Relaxed structures from a DFT study of one Ar atom in amorphous SiO2 of low density

They can include metastable forms, forms that only their symmetry keeps from distorting, and reference structures, such as a clean host or a free molecule. Many lattices were held, and may come from another functional. Learned potentials proposed many of the starting structures, and made any amorphous part.

A cell of the film with one added Ar (1 Ar, 72 O and 36 Si atoms), relaxed in r2SCAN+rVV10:
109
Lattice="12.4494 0.5335 -0.5064 0.535 12.3085 0.1234 -0.499 0.114 12.1183" pbc="T T T"
O 5.023 5.564 -0.142
O 7.386 6.514 -0.115
O 11.623 1.94 -0.016
Si 7.784 3.308 0.065
Si 4.272 9.175 0.081
Si 11.581 10.525 0.051
Si 10.777 3.238 0.437
O 9.209 2.833 0.69
O 11.169 6.384 0.667
Si 6.339 5.667 0.805
O 2.912 9.678 0.792
O 10.358 10.095 1.013
Ar 2.662 0.689 1.11
O 6.961 4.207 1.136
O 1.216 7.673 1.248
Si 2.05 6.282 1.282
O 5.174 8.57 1.282
O 0.438 10.148 1.507
O 11.475 3.992 1.707
Si 1.688 9.161 1.7
Si 11.988 5.541 1.81
O 1.133 5.144 1.975
O 3.425 6.609 2.084
O 6.02 6.351 2.24
Si 4.813 7.417 2.375
Si 10.287 9.881 2.614
O 8.739 9.597 3.034
O 11.262 8.675 3.068
O 2.137 9.096 3.24
O 11.706 6.125 3.286
O 10.781 11.219 3.411
O 4.625 8.138 3.798
Si 11.683 7.518 4.114
O 3.962 10.678 4.105
O 6.635 10.914 4.053
Si 3.414 9.149 4.22
Si 7.957 10.036 4.383
O 9.519 0.94 4.823
Si 5.262 11.249 4.86
Si 10.383 11.668 4.916
O 4.691 0.535 5.044
O 0.689 7.256 5.269
O 10.581 7.483 5.299
O 7.499 8.769 5.26
O 9.008 10.885 5.302
O 7.024 1.658 5.563
O 2.922 8.665 5.664
O 9.027 3.333 5.768
Si 8.612 1.772 5.86
O 11.557 11.307 5.958
Si 5.604 1.232 6.202
O 5.219 10.462 6.284
Si 1.703 7.884 6.372
O 4.834 2.505 6.824
O 7.54 5.281 6.819
Si 10.202 7.057 6.812
O 10.106 5.444 6.915
Si 7.443 8.484 6.85
Si 8.879 4.411 6.962
O 6.205 7.464 7.113
O 0.935 9.017 7.229
Si 12.478 10.808 7.173
O 2.316 6.672 7.258
O 8.849 7.802 7.275
O 8.911 1.225 7.37
O 6.411 12.418 7.482
O 5.184 5.009 7.688
O 7.226 9.83 7.747
Si 5.975 10.86 7.66
Si 6.434 5.998 7.75
O 11.364 7.463 7.834
O 2.915 4.039 7.911
Si 4.478 3.587 7.974
O 0.95 11.495 8.273
O 8.775 3.617 8.371
Si 2.388 5.505 8.387
O 11.59 10.287 8.442
Si 8.664 2.041 8.758
O 0.889 5.295 8.947
O 4.99 10.73 8.923
O 7.201 1.645 9.312
O 6.836 6.275 9.291
O 4.926 2.962 9.41
Si -0.106 6.42 9.512
O 3.338 5.981 9.614
Si 12.38 9.71 9.75
O 9.808 1.747 9.828
Si 1.375 11.681 9.845
O 0.667 7.769 9.969
O 2.936 12.086 9.964
Si 5.83 1.827 10.161
Si 4.459 11.559 10.21
O 4.932 0.491 10.32
O 11.616 6.376 10.293
O -0.123 0.431 10.491
O 9.068 6.589 10.609
O 1.121 10.24 10.566
Si 7.577 5.984 10.677
Si 10.925 1.117 10.793
O 7.571 4.373 10.894
O 11.348 9.554 10.988
Si 3.346 6.432 11.152
O 3.513 8.049 11.187
O 10.335 4.386 11.312
Si 10.418 5.998 11.256
O 10.829 12.034 11.423
O 4.471 10.538 11.466
O 6.315 2.237 11.66
O 1.969 5.971 11.893

A cell of the film with one added Ar (1 Ar, 72 O and 36 Si atoms), relaxed in r2SCAN+rVV10:
109
Lattice="12.4494 0.5335 -0.5064 0.535 12.3085 0.1234 -0.499 0.114 12.1183" pbc="T T T"
O 7.39 6.502 -0.121
O 11.627 1.928 -0.024
Si 11.582 10.512 0.045
Si 7.786 3.297 0.06
Si 4.273 9.169 0.079
Si 10.781 3.225 0.429
O 9.212 2.822 0.684
O 11.171 6.372 0.66
Si 6.341 5.656 0.799
O 2.916 9.683 0.791
O 10.358 10.083 1.006
O 6.962 4.196 1.129
O 1.225 7.667 1.238
Si 2.053 6.274 1.274
O 5.173 8.56 1.28
O 0.437 10.136 1.504
O 11.479 3.98 1.698
Si 1.692 9.154 1.695
Si 11.991 5.53 1.801
O 1.135 5.135 1.966
O 3.428 6.596 2.08
O 6.024 6.341 2.234
Si 4.816 7.404 2.371
Si 10.289 9.869 2.607
O 8.741 9.584 3.028
O 11.263 8.662 3.061
O 2.14 9.082 3.236
O 11.709 6.112 3.278
O 10.783 11.206 3.405
O 4.628 8.124 3.795
O 6.638 10.9 4.049
Si 11.685 7.505 4.107
O 3.964 10.663 4.104
Si 3.417 9.134 4.217
Si 7.959 10.023 4.377
O 9.522 0.927 4.817
Si 5.265 11.234 4.857
Si 10.386 11.655 4.91
O 4.693 0.52 5.042
O 0.691 7.243 5.262
O 10.582 7.469 5.292
O 7.503 8.755 5.255
O 9.011 10.872 5.296
O 7.026 1.644 5.557
O 2.924 8.648 5.66
O 9.028 3.321 5.761
Si 8.614 1.759 5.854
O 11.56 11.294 5.952
Si 5.607 1.218 6.198
O 5.224 10.447 6.281
Si 1.704 7.869 6.367
O 4.837 2.491 6.82
O 7.543 5.269 6.813
Si 10.205 7.043 6.804
Si 7.448 8.471 6.845
O 10.109 5.43 6.908
Si 8.881 4.398 6.955
O 6.208 7.452 7.108
O 0.936 9.002 7.223
Si 12.48 10.794 7.167
O 2.315 6.655 7.253
O 8.853 7.789 7.27
O 8.914 1.212 7.363
O 6.415 12.405 7.478
O 5.185 4.997 7.679
Si 6.435 5.986 7.744
O 7.232 9.817 7.742
Si 5.98 10.846 7.656
O 11.37 7.447 7.825
O 2.919 4.024 7.91
Si 4.482 3.575 7.969
O 0.953 11.48 8.267
O 8.777 3.604 8.365
Si 2.391 5.491 8.385
O 11.592 10.274 8.437
Si 8.668 2.028 8.751
O 0.893 5.279 8.946
O 4.996 10.715 8.918
O 7.206 1.632 9.309
O 6.836 6.262 9.285
O 4.934 2.953 9.404
Si -0.103 6.407 9.505
O 3.343 5.975 9.608
Si 12.382 9.696 9.744
O 9.814 1.734 9.819
Si 1.378 11.666 9.839
O 0.669 7.756 9.962
O 2.939 12.069 9.958
Si 5.834 1.815 10.156
Si 4.464 11.546 10.204
O 4.936 0.479 10.31
O 11.618 6.364 10.286
O -0.118 0.417 10.486
O 9.07 6.576 10.601
O 1.122 10.226 10.561
Si 7.579 5.972 10.67
Si 10.93 1.104 10.786
O 7.572 4.361 10.888
O 11.349 9.541 10.983
Si 3.349 6.426 11.146
Si 10.419 5.985 11.249
O 3.509 8.043 11.185
O 10.337 4.373 11.304
O 10.832 12.021 11.417
O 4.477 10.529 11.463
O 6.318 2.225 11.655
Ar 2.321 2.583 11.889
O 1.971 5.965 11.886
O 4.527 5.671 11.97

A cell of the film with one added Ar (1 Ar, 72 O and 36 Si atoms), relaxed in r2SCAN+rVV10:
109
Lattice="12.4494 0.5335 -0.5064 0.535 12.3085 0.1234 -0.499 0.114 12.1183" pbc="T T T"
O 7.397 6.505 -0.135
O 11.629 1.931 -0.046
Si 7.79 3.299 0.039
Si 11.586 10.517 0.027
Si 4.279 9.17 0.063
Si 10.783 3.228 0.409
O 11.172 6.376 0.64
O 9.215 2.825 0.664
Si 6.346 5.658 0.781
O 2.925 9.688 0.776
O 10.363 10.092 0.991
O 6.965 4.197 1.109
O 1.233 7.67 1.213
Si 2.057 6.274 1.256
O 5.179 8.557 1.262
O 0.443 10.139 1.483
O 11.481 3.984 1.677
Si 1.698 9.157 1.675
Si 11.99 5.534 1.782
O 1.135 5.141 1.951
O 3.432 6.596 2.062
O 6.027 6.339 2.217
Si 4.819 7.403 2.353
Si 10.296 9.876 2.591
O 11.269 8.667 3.04
O 8.748 9.594 3.013
O 2.143 9.082 3.216
O 11.703 6.116 3.258
O 10.794 11.21 3.391
O 4.63 8.123 3.778
O 6.643 10.908 4.034
Si 11.687 7.509 4.086
O 3.969 10.664 4.084
Si 3.419 9.135 4.198
Si 7.966 10.032 4.362
O 9.529 0.935 4.797
Si 5.268 11.237 4.84
Si 10.395 11.663 4.895
O 4.691 0.523 5.025
O 0.696 7.238 5.237
O 7.509 8.763 5.238
O 10.586 7.483 5.274
O 9.018 10.881 5.28
O 7.029 1.639 5.533
O 2.924 8.652 5.641
O 9.016 3.33 5.734
Si 8.617 1.764 5.831
O 11.568 11.307 5.94
Si 5.609 1.222 6.177
Si 1.705 7.867 6.344
O 5.226 10.449 6.263
O 4.846 2.499 6.798
Ar 12.236 2.854 6.838
O 7.543 5.277 6.797
Si 10.207 7.05 6.784
Si 7.451 8.479 6.829
Si 8.88 4.405 6.932
O 10.106 5.438 6.878
O 6.21 7.46 7.092
O 2.32 6.654 7.229
O 0.93 8.995 7.2
Si 12.487 10.793 7.15
O 8.916 1.218 7.34
O 8.856 7.796 7.254
O 6.413 12.41 7.461
Si 5.982 10.851 7.638
O 5.188 5.004 7.666
Si 6.437 5.994 7.729
O 7.235 9.824 7.726
O 11.37 7.448 7.808
O 2.923 4.026 7.892
Si 4.487 3.579 7.95
O 8.781 3.61 8.342
O 0.974 11.465 8.252
Si 2.394 5.494 8.364
O 11.598 10.277 8.421
Si 8.674 2.033 8.728
O 0.896 5.282 8.924
O 4.997 10.717 8.9
O 7.212 1.636 9.286
O 6.837 6.27 9.271
O 4.937 2.952 9.384
Si -0.1 6.408 9.486
O 3.344 5.979 9.589
Si 12.385 9.697 9.729
O 9.818 1.737 9.797
Si 1.386 11.663 9.826
O 0.671 7.757 9.945
O 2.946 12.072 9.952
Si 5.841 1.816 10.134
Si 4.471 11.546 10.188
O 4.944 0.479 10.292
O 11.622 6.365 10.268
O -0.114 0.416 10.465
O 9.074 6.581 10.58
O 1.126 10.225 10.551
Si 7.582 5.977 10.653
Si 10.934 1.107 10.764
O 7.575 4.365 10.868
O 11.351 9.543 10.966
Si 3.351 6.426 11.128
Si 10.421 5.988 11.229
O 3.509 8.044 11.169
O 10.338 4.377 11.284
O 4.487 10.527 11.445
O 10.836 12.025 11.396
O 6.324 2.226 11.634
O 4.533 5.675 11.949
O 1.977 5.957 11.869

A cell of the film with one added Ar (1 Ar, 72 O and 36 Si atoms), relaxed in r2SCAN+rVV10:
109
Lattice="12.4494 0.5335 -0.5064 0.535 12.3085 0.1234 -0.499 0.114 12.1183" pbc="T T T"
O 5.037 5.566 -0.141
O 7.403 6.508 -0.11
O 11.632 1.931 -0.012
Si 7.795 3.302 0.066
Si 4.283 9.172 0.091
Si 11.59 10.518 0.055
Si 10.788 3.23 0.441
O 9.219 2.828 0.694
O 11.177 6.377 0.67
Si 6.352 5.662 0.808
O 2.931 9.695 0.805
O 10.368 10.093 1.021
O 6.969 4.2 1.136
O 1.242 7.674 1.241
Si 2.062 6.276 1.287
O 5.183 8.558 1.29
O 0.448 10.142 1.51
O 11.485 3.985 1.71
Si 1.704 9.162 1.702
Si 11.994 5.536 1.815
O 1.139 5.146 1.985
O 3.437 6.596 2.093
O 6.033 6.341 2.245
Si 4.824 7.405 2.382
Si 10.302 9.878 2.621
O 8.754 9.596 3.043
O 11.276 8.669 3.069
O 2.149 9.087 3.244
O 11.706 6.117 3.291
O 10.8 11.213 3.421
O 4.636 8.127 3.806
Si 11.694 7.513 4.117
O 3.975 10.668 4.111
O 6.651 10.914 4.063
Si 3.426 9.14 4.225
Si 7.972 10.036 4.392
O 9.537 0.938 4.826
Si 5.274 11.242 4.867
Si 10.402 11.666 4.925
O 4.698 0.528 5.053
O 0.704 7.241 5.266
O 10.594 7.492 5.305
O 7.512 8.768 5.268
O 9.025 10.884 5.311
O 7.036 1.642 5.563
O 2.93 8.657 5.669
O 9.025 3.331 5.762
Si 8.624 1.767 5.86
O 11.575 11.31 5.969
Si 5.615 1.226 6.206
O 5.231 10.455 6.291
Si 1.713 7.871 6.372
O 4.851 2.504 6.825
O 7.545 5.275 6.822
Si 10.209 7.057 6.814
O 10.108 5.444 6.902
Si 7.452 8.482 6.858
Si 8.885 4.408 6.958
O 6.214 7.462 7.119
Ar 12.197 2.882 7.166
O 0.937 8.997 7.229
Si 12.493 10.795 7.18
O 2.329 6.659 7.257
O 8.858 7.801 7.282
O 8.926 1.222 7.37
O 6.417 12.414 7.49
O 5.191 5.008 7.697
Si 5.984 10.855 7.666
Si 6.442 5.995 7.756
O 11.369 7.451 7.843
O 7.237 9.827 7.756
O 2.927 4.029 7.92
Si 4.492 3.582 7.978
O 0.98 11.467 8.284
O 8.79 3.615 8.37
Si 2.4 5.498 8.392
O 11.603 10.278 8.45
Si 8.682 2.039 8.757
O 0.9 5.288 8.948
O 4.997 10.721 8.927
O 7.219 1.642 9.312
O 6.847 6.273 9.296
O 4.94 2.953 9.412
Si -0.097 6.41 9.516
O 3.346 5.981 9.619
O 9.826 1.743 9.826
Si 12.389 9.699 9.759
Si 1.391 11.664 9.859
O 0.676 7.759 9.975
O 2.95 12.075 9.986
Si 5.847 1.818 10.161
Si 4.476 11.549 10.218
O 4.952 0.481 10.32
O 11.631 6.363 10.299
O -0.109 0.415 10.501
O 9.082 6.582 10.609
O 1.131 10.225 10.581
Si 7.59 5.979 10.68
Si 10.937 1.108 10.796
O 7.582 4.367 10.895
O 11.354 9.544 10.995
Si 3.354 6.429 11.158
O 3.509 8.047 11.199
O 10.345 4.377 11.315
Si 10.429 5.989 11.259
O 10.836 12.026 11.424
O 4.495 10.527 11.473
O 6.33 2.229 11.66
O 1.981 5.957 11.901

A cell of the film with one added Ar (1 Ar, 72 O and 36 Si atoms), relaxed in r2SCAN+rVV10:
109
Lattice="12.4494 0.5335 -0.5064 0.535 12.3085 0.1234 -0.499 0.114 12.1183" pbc="T T T"
O 7.374 6.504 -0.153
O 11.617 1.925 -0.05
Si 7.779 3.299 0.034
Si 11.571 10.514 0.02
Si 4.261 9.175 0.054
Si 10.774 3.225 0.404
O 11.152 6.371 0.643
O 9.205 2.826 0.659
Si 6.327 5.659 0.769
O 2.899 9.676 0.764
O 10.346 10.081 0.979
O 6.951 4.199 1.1
O 1.202 7.67 1.23
Si 2.038 6.282 1.253
O 5.161 8.566 1.254
O 0.424 10.143 1.481
O 11.473 3.977 1.674
Si 1.677 9.158 1.676
Si 11.98 5.529 1.779
O 1.123 5.136 1.937
O 3.414 6.604 2.056
O 6.011 6.344 2.204
Si 4.804 7.41 2.344
Si 10.275 9.868 2.58
O 11.246 8.659 3.035
O 8.725 9.588 3.001
O 2.128 9.091 3.216
O 11.699 6.11 3.257
O 10.771 11.205 3.378
O 4.619 8.13 3.769
O 6.623 10.902 4.028
Si 11.675 7.506 4.081
O 3.949 10.667 4.09
Si 3.406 9.136 4.196
Si 7.946 10.026 4.352
O 9.509 0.928 4.79
Si 5.252 11.236 4.84
Si 10.374 11.656 4.882
O 4.681 0.522 5.025
O 0.683 7.246 5.228
O 7.493 8.757 5.23
O 10.579 7.474 5.272
O 8.998 10.875 5.27
O 7.015 1.645 5.537
O 2.918 8.64 5.638
O 9.017 3.321 5.732
Si 8.604 1.759 5.828
O 11.547 11.296 5.925
Si 5.596 1.22 6.179
Si 1.692 7.867 6.339
O 5.213 10.447 6.263
O 4.826 2.492 6.802
O 7.527 5.265 6.783
Si 10.195 7.043 6.782
Si 7.437 8.473 6.82
Si 8.868 4.399 6.925
O 10.095 5.43 6.875
O 6.197 7.454 7.082
Si 12.469 10.794 7.137
O 2.293 6.65 7.227
O 8.841 7.788 7.244
O 0.923 9.003 7.19
O 8.907 1.214 7.338
O 6.406 12.405 7.458
Si 5.971 10.847 7.637
O 5.168 5.003 7.651
Si 6.423 5.986 7.715
O 7.222 9.816 7.721
O 11.352 7.443 7.812
Si 4.469 3.579 7.947
O 2.904 4.024 7.891
O 0.945 11.479 8.234
O 8.769 3.607 8.336
Si 2.374 5.492 8.363
O 11.584 10.276 8.41
Si 8.656 2.031 8.724
O 0.879 5.278 8.931
O 4.988 10.718 8.901
O 7.192 1.637 9.276
O 6.83 6.259 9.255
O 4.925 2.963 9.384
Si -0.113 6.408 9.489
O 3.328 5.981 9.582
Si 12.375 9.7 9.718
O 9.794 1.739 9.8
Si 1.366 11.668 9.807
O 0.662 7.76 9.933
O 2.926 12.076 9.93
Si 5.824 1.821 10.13
Si 4.45 11.554 10.181
O 4.921 0.489 10.286
O 11.613 6.375 10.277
O -0.14 0.413 10.451
O 1.117 10.228 10.53
Si 7.57 5.972 10.642
O 9.062 6.576 10.578
Si 10.913 1.103 10.759
O 7.568 4.361 10.861
O 11.345 9.544 10.958
Si 3.337 6.436 11.12
Si 10.409 5.987 11.23
O 3.51 8.052 11.153
O 10.336 4.374 11.279
O 4.459 10.542 11.444
O 10.815 12.021 11.39
Ar 1.986 2.76 11.459
O 6.313 2.226 11.629
O 4.509 5.672 11.945
O 1.956 5.989 11.86

A cell of the film with one added Ar (1 Ar, 72 O and 36 Si atoms), relaxed in r2SCAN+rVV10:
109
Lattice="12.5069 0.0057 0.1266 0.0006 11.9632 -0.1631 0.1262 -0.1593 12.4645" pbc="T T T"
O 10.306 1.19 0.103
Si 12.239 10.35 0.178
O 6.239 5.518 0.261
O 3.641 3.169 0.616
Si 6.966 1.174 0.676
Si 3.818 1.569 0.713
Si 7.487 6.393 0.8
O 0.572 11.527 0.805
O 5.382 1.22 1.102
O 3.247 5.661 1.134
Si 2.479 7.08 1.127
Si 12.101 5.763 1.184
O 0.887 6.726 1.198
O 11.23 9.574 1.182
Si 9.76 1.122 1.647
O 8.536 5.431 1.567
O 2.804 0.936 1.783
O 8.142 1.345 1.778
O 10.864 6.561 1.852
O 7.037 7.547 1.86
O 12.248 4.352 1.981
Si 1.591 11.914 2.014
O 10.124 11.681 2.212
O 2.959 8.006 2.349
O 10.514 2.316 2.402
Si 10.272 10.075 2.396
O 8.785 9.425 2.462
O 2.234 10.547 2.566
Si 9.624 5.914 2.681
Si 11.27 3.584 3.027
Si 7.913 8.194 3.071
O 0.743 0.725 3.307
Si 2.403 9.15 3.344
O 10.157 4.656 3.539
O 8.948 7.049 3.609
O 11.033 9.61 3.734
O 0.971 8.626 3.86
O 12.195 3.074 4.23
O 6.93 8.59 4.284
Si 0.328 1.663 4.544
O 3.401 9.368 4.582
Si 12.152 9.09 4.761
O 11.728 0.888 5.535
O 1.594 2.013 5.478
O 11.65 7.822 5.624
O 12.503 10.343 5.745
O 9.964 11.006 5.814
Si 6.79 8.943 5.858
O 7.411 10.429 6.064
Si 3.725 9.515 6.152
Si 11.454 11.503 6.187
O 5.25 8.999 6.335
O 3.481 11.049 6.629
O 7.668 7.903 6.772
Si 8.748 10.849 6.85
Si 1.75 2.443 7.028
O 2.733 8.607 7.032
Ar 9.854 3.431 7.059
Si 11.712 7.274 7.148
O 1.855 4.035 7.2
O 12.302 5.759 7.244
O 3.036 1.61 7.559
O 10.19 7.291 7.678
O 8.566 0.29 7.766
O 11.537 11.777 7.782
O 0.459 2.008 7.917
Si 8.818 8.103 7.922
O 0.241 8.196 7.896
O 9.134 9.696 7.933
Si 2.998 0.043 8.001
Si 1.041 5.177 7.999
O 2.1 6.384 8.22
Si 1.839 7.988 8.21
O 1.504 11.687 8.409
Si 0.141 0.617 8.681
O 3.996 11.791 9.061
Si 8.381 0.468 9.348
O 0.488 4.615 9.436
O 8.296 7.631 9.362
O 7.907 1.994 9.552
O 2.287 8.639 9.64
O 7.293 11.328 9.667
O 9.689 0.173 10.208
O 12.13 0.945 10.312
O 5.46 1.642 10.388
O 6.612 4.1 10.371
O 6.119 6.711 10.488
Si 4.528 0.333 10.629
Si 6.804 2.522 10.594
O 0.991 6.757 10.74
Si 7.454 7.623 10.718
Si 0.69 5.187 10.935
Si 1.802 8.095 11.095
Si 6.797 10.691 11.073
O 5.218 10.987 11.127
Si 10.925 0.291 11.209
O 4.291 4.864 11.208
Si 5.841 5.272 11.181
O 7.087 9.127 11.159
O 11.451 10.795 11.464
O 3.457 0.801 11.742
O 1.853 4.351 11.712
O 0.881 9.17 11.836
O 8.274 6.941 11.947
O 7.319 2.238 12.101
O 11.94 5.19 12.092
O 2.94 7.685 12.18
O 7.447 11.527 12.303
Si 3.313 4.397 12.411

A cell of the film with one added Ar (1 Ar, 72 O and 36 Si atoms), relaxed in r2SCAN+rVV10:
109
Lattice="12.5069 0.0057 0.1266 0.0006 11.9632 -0.1631 0.1262 -0.1593 12.4645" pbc="T T T"
O 10.323 1.18 0.105
Si 12.252 10.342 0.178
O 6.249 5.512 0.264
O 3.655 3.159 0.612
Si 6.982 1.167 0.676
Si 3.832 1.559 0.712
Si 7.499 6.385 0.802
O 0.585 11.521 0.803
O 5.397 1.213 1.101
O 3.257 5.651 1.135
Si 2.492 7.072 1.127
Si 12.115 5.757 1.188
O 0.9 6.721 1.199
O 11.246 9.566 1.184
Si 9.776 1.114 1.648
O 8.548 5.423 1.569
O 2.817 0.93 1.784
O 8.157 1.337 1.778
O 10.875 6.555 1.854
O 7.051 7.542 1.86
O 12.265 4.347 1.987
Si 1.603 11.906 2.013
O 10.139 11.673 2.215
O 2.976 7.998 2.347
O 10.529 2.31 2.4
Si 10.286 10.066 2.397
O 8.799 9.416 2.459
O 2.246 10.537 2.561
Si 9.636 5.906 2.683
Si 11.285 3.576 3.029
Si 7.926 8.188 3.071
O 0.755 0.714 3.308
Si 2.416 9.142 3.342
O 10.171 4.648 3.539
O 8.959 7.041 3.61
O 11.045 9.598 3.736
O 0.984 8.616 3.855
O 12.206 3.062 4.232
O 6.944 8.585 4.284
Si 0.34 1.65 4.547
O 3.411 9.362 4.581
Si 12.166 9.077 4.759
O 11.743 0.875 5.541
O 1.608 2.001 5.479
O 11.669 7.807 5.621
O 12.52 10.329 5.744
O 9.981 10.991 5.82
Si 6.803 8.937 5.859
O 7.424 10.423 6.068
Si 3.737 9.505 6.152
Si 11.471 11.487 6.191
O 5.263 8.99 6.333
O 3.494 11.04 6.629
O 7.68 7.896 6.771
Si 8.762 10.84 6.854
Si 1.763 2.432 7.029
O 2.746 8.595 7.031
Si 11.724 7.263 7.147
O 1.863 4.023 7.202
O 12.306 5.745 7.25
Ar 5.224 5.155 7.33
O 3.051 1.601 7.561
O 10.202 7.287 7.674
O 8.587 0.285 7.766
O 11.558 11.758 7.787
O 0.472 1.993 7.916
Si 8.829 8.095 7.923
O 0.254 8.185 7.893
O 9.142 9.688 7.941
Si 3.017 0.035 8.003
Si 1.049 5.165 8.001
O 2.108 6.372 8.22
Si 1.852 7.977 8.209
O 1.525 11.675 8.415
Si 0.16 0.602 8.684
O 4.017 11.782 9.059
Si 8.396 0.465 9.347
O 0.498 4.605 9.439
O 8.308 7.617 9.361
O 7.918 1.99 9.548
O 2.298 8.628 9.639
O 7.31 11.323 9.667
O 9.705 0.174 10.209
O 12.149 0.932 10.315
O 5.475 1.634 10.393
O 6.624 4.095 10.377
O 6.128 6.707 10.493
Si 4.545 0.323 10.63
Si 6.818 2.517 10.595
O 1.003 6.747 10.742
Si 7.467 7.614 10.718
Si 0.701 5.178 10.938
Si 1.815 8.086 11.095
Si 6.816 10.684 11.072
O 5.236 10.976 11.126
Si 10.94 0.282 11.21
O 4.3 4.861 11.208
Si 5.851 5.267 11.184
O 7.109 9.12 11.159
O 11.461 10.783 11.464
O 3.472 0.787 11.743
O 1.864 4.34 11.712
O 0.896 9.163 11.835
O 8.286 6.93 11.947
O 7.337 2.231 12.101
O 11.952 5.182 12.096
O 2.954 7.676 12.18
O 7.463 11.521 12.303
Si 3.324 4.388 12.411

A cell of the film with one added Ar (1 Ar, 72 O and 36 Si atoms), relaxed in r2SCAN+rVV10:
109
Lattice="12.5069 0.0057 0.1266 0.0006 11.9632 -0.1631 0.1262 -0.1593 12.4645" pbc="T T T"
O 10.322 1.2 0.116
Si 12.253 10.358 0.192
O 6.253 5.529 0.272
O 3.652 3.178 0.623
Si 6.987 1.185 0.676
Si 3.834 1.579 0.713
Si 7.499 6.405 0.813
O 0.593 11.528 0.822
O 5.4 1.236 1.09
O 3.263 5.669 1.143
Si 2.494 7.087 1.135
Si 12.116 5.771 1.196
O 0.903 6.732 1.208
O 11.239 9.586 1.193
O 8.549 5.443 1.58
Si 9.774 1.133 1.659
O 2.826 0.941 1.786
O 8.155 1.355 1.785
O 10.878 6.572 1.863
O 7.048 7.56 1.872
O 12.263 4.361 1.995
Si 1.614 11.921 2.026
O 10.138 11.693 2.226
O 10.525 2.329 2.413
O 2.976 8.016 2.354
Si 10.282 10.086 2.408
O 8.793 9.44 2.472
O 2.263 10.56 2.588
Si 9.638 5.927 2.693
Si 11.283 3.594 3.04
Si 7.924 8.208 3.082
O 0.764 0.738 3.314
Si 2.418 9.155 3.354
O 10.172 4.669 3.55
O 8.962 7.064 3.618
O 11.042 9.615 3.746
O 0.979 8.634 3.853
Ar 5.363 0.03 4.149
O 12.206 3.08 4.242
O 6.943 8.601 4.299
Si 0.346 1.671 4.554
O 3.408 9.354 4.6
Si 12.166 9.094 4.766
O 11.753 0.891 5.549
O 1.614 2.026 5.484
O 11.672 7.824 5.631
O 12.525 10.345 5.751
O 9.99 11.009 5.827
Si 6.807 8.954 5.873
O 7.435 10.436 6.081
Si 3.738 9.515 6.167
Si 11.479 11.505 6.198
O 5.268 9.014 6.35
O 3.481 11.049 6.64
O 7.683 7.913 6.786
Si 8.774 10.855 6.864
Si 1.768 2.449 7.035
O 2.754 8.603 7.05
O 1.871 4.04 7.214
Si 11.728 7.277 7.155
O 12.312 5.759 7.257
O 3.054 1.614 7.564
O 10.206 7.298 7.683
O 8.595 0.301 7.774
O 11.564 11.775 7.795
O 0.476 2.012 7.922
Si 8.836 8.111 7.934
O 0.257 8.199 7.903
O 9.156 9.703 7.949
Si 3.016 0.05 8.012
Si 1.053 5.179 8.012
O 2.111 6.386 8.237
Si 1.853 7.99 8.224
O 1.527 11.698 8.436
Si 0.161 0.624 8.694
O 4.026 11.801 9.062
Si 8.4 0.479 9.354
O 0.499 4.618 9.449
O 8.317 7.637 9.374
O 7.925 2.006 9.552
O 2.297 8.645 9.652
O 7.308 11.34 9.668
O 9.703 0.183 10.222
O 12.143 0.959 10.322
O 5.481 1.655 10.398
O 6.629 4.113 10.38
O 6.135 6.723 10.498
Si 4.549 0.345 10.634
Si 6.826 2.535 10.599
O 0.999 6.764 10.75
Si 7.471 7.633 10.728
Si 0.702 5.193 10.946
Si 1.812 8.101 11.106
Si 6.816 10.703 11.076
O 5.237 11 11.135
Si 10.941 0.302 11.22
O 4.307 4.874 11.216
Si 5.857 5.283 11.191
O 7.104 9.139 11.164
O 11.471 10.808 11.476
O 3.472 0.813 11.741
O 1.868 4.361 11.72
O 0.891 9.174 11.849
O 8.287 6.954 11.961
O 7.348 2.25 12.103
O 11.953 5.195 12.104
O 2.953 7.69 12.188
O 7.47 11.54 12.303
Si 3.328 4.407 12.419
